Relaxed structures: R-3c AlF3(10-14) on P212121 Ag2GeO3(001)

1 cell of AlF3(10-14) on 1 of Ag2GeO3(001), with [1-210] along [100]; the film is strained by +0.1% and −3.0% in the plane and +0.9% along its normal. The learned potential PET-MAD placed the film on the substrate, for up to three pairs of terminations. DFT then relaxed up to 6 Å on each side of the interface, with the rest of the substrate held and the rest of the film rigid, and the same atoms of each slab alone.

The interface (20 Ag, 16 Al, 48 F, 10 Ge and 30 O atoms), relaxed in r2SCAN+rVV10:
124
Lattice="4.6517 0 0 0 6.9306 0 0 0 60.48" pbc="T T F"
O 1.116 6.432 7.117
Ag 2.29 1.195 7.751
Ag 4.606 2.594 8.512
O 3.809 4.724 8.613
Ge 0.316 6.095 8.57
O 4.15 0.563 9.228
O 2.001 2.812 9.514
Ge 2.62 4.372 9.914
O 1.409 5.654 9.951
Ag 2.786 0.801 10.799
O 3.319 4.382 11.534
Ag 0.125 2.71 11.744
Ag 4.636 6.12 12.185
O 1.399 0.975 12.397
Ag 1.905 4.347 13.298
Ge 2.22 0.901 13.942
O 3.365 2.278 13.976
O 3.014 6.319 14.201
O 0.688 4.077 15.027
O 1.039 1.187 15.252
Ge 4.545 2.564 15.286
Ag 4.231 6.049 15.931
O 3.725 2.49 16.832
Ag 2.239 4.202 16.982
Ag 2.413 0.737 17.491
O 0.927 5.955 17.641
Ag 0.421 2.583 18.542
O 3.612 4.653 19.22
Ge 0.106 6.029 19.187
O 3.964 0.612 19.446
O 1.638 2.853 20.271
Ge 2.432 4.367 20.53
O 1.286 5.743 20.497
Ag 2.747 0.882 21.175
O 3.252 4.44 22.076
Ag 0.087 2.728 22.226
Ag 4.565 6.194 22.735
O 1.399 0.975 22.885
Ag 1.905 4.347 23.786
Ge 2.22 0.901 24.431
O 3.365 2.278 24.465
O 3.014 6.319 24.69
O 0.688 4.077 25.516
O 1.039 1.187 25.741
Ge 4.545 2.564 25.775
Ag 4.231 6.049 26.419
O 3.65 2.489 27.274
Ag 2.28 4.276 27.51
Ag 2.41 0.725 28.007
O 0.931 5.953 28.19
Ag 0.38 2.723 28.903
O 3.623 4.779 29.849
Ge 0.164 6.076 29.77
O 4.152 0.722 29.981
O 1.644 3.054 30.567
Ag 2.155 1.003 31.09
O 1.326 5.81 31.114
Ge 2.47 4.445 31.177
Ag 4.479 2.223 32.001
O 3.321 4.212 32.649
F 3.504 0.188 33.051
F 1.089 3.341 33.556
Al 2.545 3.939 34.281
F 3.116 2.16 34.426
F 1.979 5.715 34.375
Al 2.635 0.433 34.498
F 1.119 0.929 35.266
F 3.997 4.419 35.305
F 1.737 3.702 35.927
F 3.513 0.143 35.961
Al 0.279 4.142 36.826
Al 0.306 0.677 36.89
F 4.42 2.39 36.853
F 0.823 5.886 36.867
F 1.753 1.139 37.815
F 3.52 4.601 37.841
F 4.073 0.409 38.42
F 1.177 3.876 38.393
Al 2.617 0.86 39.37
F 3.134 2.591 39.367
Al 2.616 4.325 39.372
F 2.095 6.059 39.369
F 1.204 1.307 40.371
F 4.04 4.767 40.364
F 3.523 0.559 40.889
F 1.716 4.028 40.9
Al 0.29 1.003 41.889
F 4.42 2.736 41.886
Al 0.292 4.468 41.887
F 0.808 6.199 41.884
F 1.714 1.445 42.881
F 3.53 4.915 42.888
F 4.042 0.705 43.417
F 1.197 4.167 43.406
Al 2.617 1.145 44.404
F 3.134 2.877 44.401
Al 2.616 4.611 44.406
F 2.095 6.345 44.403
F 1.204 1.592 45.405
F 4.04 5.053 45.398
F 3.523 0.844 45.923
F 1.716 4.313 45.934
Al 0.29 1.288 46.923
F 4.42 3.022 46.921
Al 0.292 4.753 46.921
F 0.808 6.485 46.919
F 1.742 1.742 47.891
F 3.491 5.206 47.892
F 4.071 1.007 48.474
F 1.159 4.475 48.477
Al 2.641 1.469 49.437
F 3.145 3.212 49.422
Al 2.591 4.934 49.438
F 2.086 6.676 49.422
F 1.212 1.963 50.365
F 4.012 5.429 50.38
F 3.494 1.216 51.028
F 1.735 4.682 51.031
F 4.42 3.38 51.827
F 0.797 6.848 51.836
Al 0.357 1.667 51.888
Al 0.226 5.127 51.897
F 1.198 1.934 53.281
F 4.092 5.367 53.325

The strained slab of R-3c AlF3(10-14) alone (16 Al and 48 F atoms), relaxed in r2SCAN+rVV10:
64
Lattice="4.6517 0 0 0 6.9306 0 0 0 33.6" pbc="T T F"
F 3.608 0.225 6.697
F 1.629 3.677 6.723
Al 2.711 0.505 8.05
F 3.15 2.258 8.088
Al 2.553 3.967 8.056
F 2.123 5.722 8.085
F 1.192 0.952 8.904
F 4.075 4.417 8.907
F 3.555 0.214 9.571
F 1.715 3.678 9.58
Al 0.335 0.701 10.498
F 4.435 2.425 10.509
Al 0.28 4.166 10.5
F 0.832 5.89 10.508
F 1.762 1.159 11.46
F 3.503 4.625 11.461
F 4.086 0.432 12.044
F 1.179 3.9 12.049
Al 2.634 0.882 13.01
F 3.151 2.614 13.008
Al 2.633 4.348 13.012
F 2.112 6.082 13.009
F 1.221 1.329 14.011
F 4.056 4.79 14.004
F 3.54 0.582 14.529
F 1.733 4.05 14.54
Al 0.307 1.025 15.529
F 4.437 2.759 15.527
Al 0.308 4.49 15.527
F 0.825 6.222 15.525
F 1.731 1.468 16.521
F 3.547 4.938 16.529
F 1.214 4.19 17.047
F 4.059 0.728 17.057
Al 2.634 1.168 18.044
F 3.151 2.899 18.042
Al 2.633 4.633 18.046
F 2.112 6.367 18.044
F 1.221 1.615 19.046
F 4.056 5.076 19.039
F 3.54 0.867 19.564
F 1.733 4.336 19.574
Al 0.307 1.311 20.563
F 4.437 3.045 20.561
Al 0.308 4.776 20.561
F 0.825 6.508 20.559
F 1.759 1.764 21.531
F 3.508 5.229 21.532
F 4.088 1.029 22.114
F 1.176 4.498 22.118
Al 2.658 1.492 23.077
F 3.162 3.234 23.063
Al 2.608 4.957 23.078
F 2.103 6.699 23.062
F 1.229 1.985 24.005
F 4.029 5.452 24.02
F 3.511 1.239 24.668
F 1.752 4.705 24.672
Al 0.374 1.69 25.528
F 4.437 3.402 25.467
Al 0.243 5.15 25.537
F 0.814 6.87 25.476
F 1.215 1.957 26.921
F 4.109 5.39 26.965

The interface (20 Ag, 16 Al, 48 F, 10 Ge and 30 O atoms), relaxed in r2SCAN+rVV10:
124
Lattice="4.6517 0 0 0 6.9306 0 0 0 60.48" pbc="T T F"
O 1.116 6.432 6.981
Ag 2.29 1.195 7.615
Ag 4.606 2.594 8.376
Ge 0.316 6.095 8.434
O 3.809 4.724 8.476
O 4.15 0.563 9.091
O 2.001 2.812 9.377
Ge 2.62 4.372 9.777
O 1.409 5.654 9.815
Ag 2.786 0.801 10.663
O 3.319 4.382 11.398
Ag 0.125 2.71 11.607
Ag 4.636 6.12 12.048
O 1.399 0.975 12.26
Ag 1.905 4.347 13.161
Ge 2.22 0.901 13.806
O 3.365 2.278 13.839
O 3.014 6.319 14.065
O 0.688 4.077 14.89
O 1.039 1.187 15.116
Ge 4.545 2.564 15.149
Ag 4.231 6.049 15.794
O 3.725 2.49 16.695
Ag 2.239 4.202 16.845
Ag 2.413 0.737 17.354
O 0.927 5.955 17.504
Ag 0.421 2.583 18.405
O 3.612 4.653 19.084
Ge 0.106 6.029 19.05
O 3.964 0.612 19.309
O 1.638 2.853 20.135
Ge 2.432 4.367 20.394
O 1.286 5.743 20.36
Ag 2.747 0.882 21.038
O 3.252 4.44 21.939
Ag 0.087 2.728 22.089
Ag 4.565 6.194 22.599
O 1.399 0.975 22.749
Ag 1.905 4.347 23.65
Ge 2.22 0.901 24.295
O 3.365 2.278 24.328
O 3.014 6.319 24.554
O 0.688 4.077 25.379
O 1.039 1.187 25.604
Ge 4.545 2.564 25.638
Ag 4.231 6.049 26.283
O 3.651 2.487 27.138
Ag 2.28 4.273 27.371
Ag 2.413 0.724 27.872
O 0.936 5.953 28.051
Ag 0.383 2.717 28.766
Ge 0.17 6.069 29.631
O 3.628 4.774 29.706
O 4.158 0.715 29.848
O 1.659 3.037 30.422
Ag 2.161 0.986 30.962
Ge 2.477 4.432 31.034
O 1.331 5.795 30.975
Ag 4.487 2.214 31.858
O 3.33 4.2 32.505
F 3.522 0.173 32.914
F 1.098 3.331 33.41
Al 2.555 3.927 34.136
F 1.99 5.703 34.231
F 3.126 2.148 34.282
Al 2.646 0.421 34.358
F 1.131 0.917 35.126
F 4.007 4.407 35.16
F 3.522 0.132 35.821
F 1.746 3.691 35.781
Al 0.316 0.666 36.75
F 4.43 2.379 36.711
Al 0.29 4.132 36.681
F 0.834 5.875 36.724
F 1.764 1.128 37.673
F 3.532 4.591 37.697
F 1.189 3.864 38.246
F 4.084 0.399 38.281
Al 2.627 0.849 39.228
F 3.149 2.583 39.226
Al 2.626 4.314 39.226
F 2.11 6.046 39.224
F 1.204 1.292 40.221
F 4.039 4.762 40.228
F 1.72 4.014 40.746
F 3.528 0.552 40.757
Al 0.3 0.992 41.743
F 4.435 2.724 41.741
Al 0.302 4.457 41.746
F 0.823 6.191 41.743
F 1.713 1.439 42.745
F 3.53 4.9 42.738
F 4.046 0.691 43.263
F 1.202 4.16 43.274
Al 2.627 1.135 44.263
F 3.149 2.869 44.26
Al 2.626 4.6 44.261
F 2.11 6.332 44.258
F 1.204 1.577 45.255
F 4.039 5.047 45.262
F 3.528 0.837 45.791
F 1.72 4.299 45.78
Al 0.3 1.278 46.778
F 4.435 3.009 46.775
Al 0.302 4.743 46.78
F 0.823 6.477 46.777
F 3.505 5.188 47.739
F 1.731 1.742 47.769
F 4.068 1.005 48.33
F 1.186 4.458 48.327
Al 2.627 1.448 49.302
F 3.149 3.184 49.31
Al 2.626 4.921 49.285
F 2.106 6.652 49.265
F 4.093 5.406 50.186
F 1.24 1.897 50.339
F 3.504 1.171 50.863
F 1.806 4.688 50.872
Al 0.284 5.14 51.721
F 0.94 6.824 51.73
Al 0.271 1.571 51.836
F 0.006 3.364 51.774
F 3.901 5.416 52.979
F 0.065 1.541 53.464

The strained slab of R-3c AlF3(10-14) alone (16 Al and 48 F atoms), relaxed in r2SCAN+rVV10:
64
Lattice="4.6517 0 0 0 6.9306 0 0 0 34.56" pbc="T T F"
F 3.628 0.205 7.039
F 1.652 3.665 7.048
Al 2.724 0.489 8.386
F 3.161 2.242 8.421
Al 2.567 3.952 8.388
F 2.134 5.707 8.421
F 1.204 0.937 9.24
F 4.087 4.402 9.239
F 3.566 0.198 9.909
F 1.726 3.663 9.911
Al 0.347 0.686 10.834
F 4.447 2.41 10.842
Al 0.292 4.152 10.833
F 0.844 5.876 10.843
F 1.775 1.146 11.795
F 3.516 4.611 11.794
F 4.098 0.42 12.382
F 1.192 3.885 12.38
Al 2.646 0.869 13.346
F 3.167 2.603 13.343
Al 2.644 4.334 13.343
F 2.128 6.066 13.341
F 1.222 1.311 14.338
F 4.058 4.781 14.345
F 3.546 0.572 14.874
F 1.739 4.033 14.863
Al 0.319 1.012 15.861
F 4.454 2.743 15.858
Al 0.32 4.477 15.863
F 0.841 6.211 15.86
F 1.732 1.459 16.862
F 3.548 4.919 16.855
F 4.064 0.711 17.38
F 1.22 4.18 17.391
Al 2.646 1.155 18.38
F 3.167 2.889 18.377
Al 2.644 4.62 18.378
F 2.128 6.351 18.375
F 1.222 1.597 19.372
F 4.058 5.067 19.379
F 3.546 0.857 19.908
F 1.739 4.319 19.897
Al 0.319 1.297 20.895
F 4.454 3.029 20.892
Al 0.32 4.763 20.897
F 0.841 6.497 20.895
F 1.75 1.762 21.886
F 3.523 5.207 21.856
F 4.086 1.024 22.447
F 1.204 4.478 22.444
Al 2.645 1.468 23.419
F 3.167 3.204 23.428
Al 2.644 4.941 23.402
F 2.124 6.672 23.383
F 4.111 5.426 24.303
F 1.259 1.916 24.457
F 3.523 1.19 24.98
F 1.825 4.707 24.989
Al 0.302 5.16 25.838
F 0.959 6.844 25.847
F 0.024 3.384 25.891
Al 0.289 1.591 25.953
F 3.919 5.436 27.096
F 0.084 1.56 27.581

The interface (20 Ag, 16 Al, 48 F, 10 Ge and 30 O atoms), relaxed in r2SCAN+rVV10:
124
Lattice="4.6517 0 0 0 6.9306 0 0 0 60.48" pbc="T T F"
O 1.116 6.432 7.042
Ag 2.29 1.195 7.675
Ag 4.606 2.594 8.437
O 3.809 4.724 8.537
Ge 0.316 6.095 8.495
O 4.15 0.563 9.152
O 2.001 2.812 9.438
Ge 2.62 4.372 9.838
O 1.409 5.654 9.875
Ag 2.786 0.801 10.723
O 3.319 4.382 11.458
Ag 0.125 2.71 11.668
Ag 4.636 6.12 12.109
O 1.399 0.975 12.321
Ag 1.905 4.347 13.222
Ge 2.22 0.901 13.867
O 3.365 2.278 13.9
O 3.014 6.319 14.126
O 0.688 4.077 14.951
O 1.039 1.187 15.177
Ge 4.545 2.564 15.21
Ag 4.231 6.049 15.855
O 3.725 2.49 16.756
Ag 2.239 4.202 16.906
Ag 2.413 0.737 17.415
O 0.927 5.955 17.565
Ag 0.421 2.583 18.466
O 3.612 4.653 19.145
Ge 0.106 6.029 19.111
O 3.964 0.612 19.37
O 1.638 2.853 20.196
O 1.286 5.743 20.421
Ge 2.432 4.367 20.455
Ag 2.747 0.882 21.099
O 3.252 4.44 22
Ag 0.087 2.728 22.15
Ag 4.565 6.194 22.66
O 1.399 0.975 22.81
Ag 1.905 4.347 23.711
Ge 2.22 0.901 24.355
O 3.365 2.278 24.389
O 3.014 6.319 24.614
O 0.688 4.077 25.44
O 1.039 1.187 25.665
Ge 4.545 2.564 25.699
Ag 4.231 6.049 26.344
O 3.645 2.485 27.195
Ag 2.289 4.275 27.441
Ag 2.401 0.719 27.923
O 0.928 5.936 28.117
Ag 0.376 2.738 28.819
Ge 0.166 6.066 29.699
O 3.617 4.782 29.799
O 4.156 0.718 29.882
O 1.638 3.08 30.482
Ag 2.124 1.018 30.934
Ge 2.467 4.452 31.13
O 1.319 5.812 31.053
Ag 4.444 2.187 31.863
O 3.33 4.192 32.598
F 3.341 0.092 32.841
F 1.08 3.323 33.378
Al 2.533 3.834 34.191
F 3.098 2.048 34.252
Al 2.792 0.302 34.445
F 2.029 5.635 34.413
F 3.905 4.182 35.436
F 4.185 6.867 35.383
F 1.64 3.459 35.706
F 1.779 0.717 35.855
F 4.464 2.036 36.799
Al 0.342 3.785 36.829
Al 0.366 0.324 36.929
F 0.853 5.528 36.971
F 3.561 6.861 37.906
F 1.573 3.33 38.066
F 3.904 4.098 38.237
F 1.24 0.658 38.438
Al 2.648 0.209 39.443
F 3.166 1.943 39.439
Al 2.65 3.674 39.441
F 2.127 5.406 39.441
F 1.236 3.227 40.442
F 4.072 6.697 40.435
F 1.748 0.506 40.971
F 3.555 3.975 40.961
Al 0.324 0.066 41.958
F 4.453 1.798 41.958
Al 0.322 3.531 41.96
F 0.84 5.265 41.956
F 1.746 3.089 42.953
F 3.562 6.55 42.959
F 1.23 0.367 43.478
F 4.074 3.829 43.488
F 3.166 1.657 44.473
Al 2.65 3.389 44.475
F 2.127 5.12 44.475
Al 2.648 6.854 44.477
F 1.236 2.942 45.477
F 4.072 6.412 45.47
F 1.748 0.221 46.005
F 3.555 3.69 45.995
F 4.453 1.512 46.992
Al 0.322 3.246 46.994
F 0.84 4.98 46.99
Al 0.324 6.711 46.992
F 1.768 2.794 47.97
F 3.52 6.264 47.958
F 1.196 0.05 48.543
F 4.105 3.531 48.546
F 3.179 1.322 49.498
Al 2.674 3.064 49.514
F 2.118 4.786 49.495
Al 2.627 6.528 49.51
F 4.054 6.025 50.437
F 1.248 2.575 50.452
F 3.533 3.315 51.105
F 1.784 6.789 51.107
F 4.47 1.149 51.9
F 0.853 4.615 51.902
Al 0.388 2.87 51.976
Al 0.265 6.329 51.957
F 1.17 2.62 53.408
F 4.075 6.063 53.356

The strained slab of R-3c AlF3(10-14) alone (16 Al and 48 F atoms), relaxed in r2SCAN+rVV10:
64
Lattice="4.6517 0 0 0 6.9306 0 0 0 33.6" pbc="T T F"
F 1.662 0.892 6.703
F 3.65 4.348 6.689
Al 2.583 0.603 8.04
Al 2.743 4.066 8.034
F 3.177 2.312 8.07
F 2.152 5.778 8.067
F 4.103 0.153 8.892
F 1.223 3.618 8.888
F 1.743 0.893 9.563
F 3.585 4.357 9.556
Al 0.309 0.404 10.485
F 4.463 2.146 10.493
Al 0.366 3.869 10.481
F 0.862 5.611 10.492
F 1.792 3.409 11.444
F 3.534 6.872 11.446
F 1.21 0.67 12.034
F 4.116 4.135 12.028
Al 2.663 0.219 12.996
F 3.182 1.953 12.992
Al 2.665 3.684 12.994
F 2.142 5.416 12.994
F 1.252 3.237 13.995
F 4.087 6.707 13.989
F 1.763 0.517 14.524
F 3.571 3.985 14.514
Al 0.339 0.076 15.511
F 4.468 1.808 15.511
Al 0.338 3.542 15.513
F 0.856 5.276 15.509
F 1.761 3.099 16.506
F 3.578 6.56 16.513
F 1.245 0.377 17.031
F 4.089 3.839 17.041
F 3.182 1.667 18.026
Al 2.665 3.399 18.028
F 2.142 5.13 18.028
Al 2.663 6.864 18.03
F 1.252 2.952 19.03
F 4.087 6.422 19.023
F 3.571 3.7 19.548
F 1.763 0.231 19.558
F 4.468 1.522 20.545
Al 0.338 3.256 20.547
F 0.856 4.99 20.543
Al 0.339 6.721 20.545
F 1.783 2.804 21.523
F 3.536 6.274 21.511
F 1.212 0.06 22.096
F 4.12 3.541 22.099
F 2.133 4.796 23.048
F 3.194 1.332 23.051
Al 2.69 3.074 23.067
Al 2.642 6.538 23.064
F 1.263 2.585 24.005
F 4.069 6.035 23.99
F 3.548 3.325 24.658
F 1.8 6.799 24.66
F 4.485 1.159 25.453
Al 0.403 2.88 25.529
F 0.868 4.625 25.455
Al 0.28 6.339 25.51
F 4.09 6.074 26.909
F 1.186 2.63 26.961
